Relaxed structures: Sr2SF2

In Sr2SF2, every Sr atom was replaced by Ca or Ba. Each began in the structure of Sr2SF2, and the atoms and the lattice relaxed within its symmetry.

Sr2SF2 (P-3m1), relaxed in PBEsol (VASP):
{"group": "P-3m1", "cell": {"a": 4.129, "c": 6.849}, "sites": [["F", "2d", "1/3", "2/3", 0.62], ["S", "1a", 0, 0, 0], ["Sr", "2d", "1/3", "2/3", 0.2565]]}

Sr2SF2 (P-3m1), relaxed in vdW-DF-C09 (SIESTA):
{"group": "P-3m1", "cell": {"a": 4.131, "c": 6.878}, "sites": [["F", "2d", "1/3", "2/3", 0.6199], ["S", "1a", 0, 0, 0], ["Sr", "2d", "1/3", "2/3", 0.2569]]}

Ca2SF2 (P-3m1), relaxed in r2SCAN (VASP):
{"group": "P-3m1", "cell": {"a": 3.921, "c": 6.514}, "sites": [["Ca", "2d", "1/3", "2/3", 0.2581], ["F", "2d", "1/3", "2/3", 0.6188], ["S", "1a", 0, 0, 0]]}

Ca2SF2 (P-3m1), relaxed in vdW-DF-C09 (SIESTA):
{"group": "P-3m1", "cell": {"a": 3.891, "c": 6.493}, "sites": [["Ca", "2d", "1/3", "2/3", 0.2578], ["F", "2d", "1/3", "2/3", 0.6195], ["S", "1a", 0, 0, 0]]}

Ba2SF2 (P-3m1), relaxed in PBEsol (VASP):
{"group": "P-3m1", "cell": {"a": 4.38, "c": 7.249}, "sites": [["Ba", "2d", "1/3", "2/3", 0.256], ["F", "2d", "1/3", "2/3", 0.6212], ["S", "1a", 0, 0, 0]]}

Ba2SF2 (P-3m1), relaxed in vdW-DF-C09 (SIESTA):
{"group": "P-3m1", "cell": {"a": 4.392, "c": 7.284}, "sites": [["Ba", "2d", "1/3", "2/3", 0.2565], ["F", "2d", "1/3", "2/3", 0.6209], ["S", "1a", 0, 0, 0]]}

Ba2SF2 (P-3m1), held on the lattice of Sr2SF2, relaxed in r2SCAN (VASP):
{"group": "P-3m1", "cell": {"a": 4.166, "c": 6.899}, "sites": [["Ba", "2d", "1/3", "2/3", 0.2558], ["F", "2d", "1/3", "2/3", 0.6229], ["S", "1a", 0, 0, 0]]}

Ba2SF2 (P-3m1), held on the lattice of Sr2SF2, relaxed in PBEsol (VASP):
{"group": "P-3m1", "cell": {"a": 4.129, "c": 6.849}, "sites": [["Ba", "2d", "1/3", "2/3", 0.2555], ["F", "2d", "1/3", "2/3", 0.6233], ["S", "1a", 0, 0, 0]]}

Ba2SF2 (P-3m1), held on the lattice of Sr2SF2, relaxed in vdW-DF-C09 (SIESTA):
{"group": "P-3m1", "cell": {"a": 4.132, "c": 6.878}, "sites": [["Ba", "2d", "1/3", "2/3", 0.2558], ["F", "2d", "1/3", "2/3", 0.6225], ["S", "1a", 0, 0, 0]]}
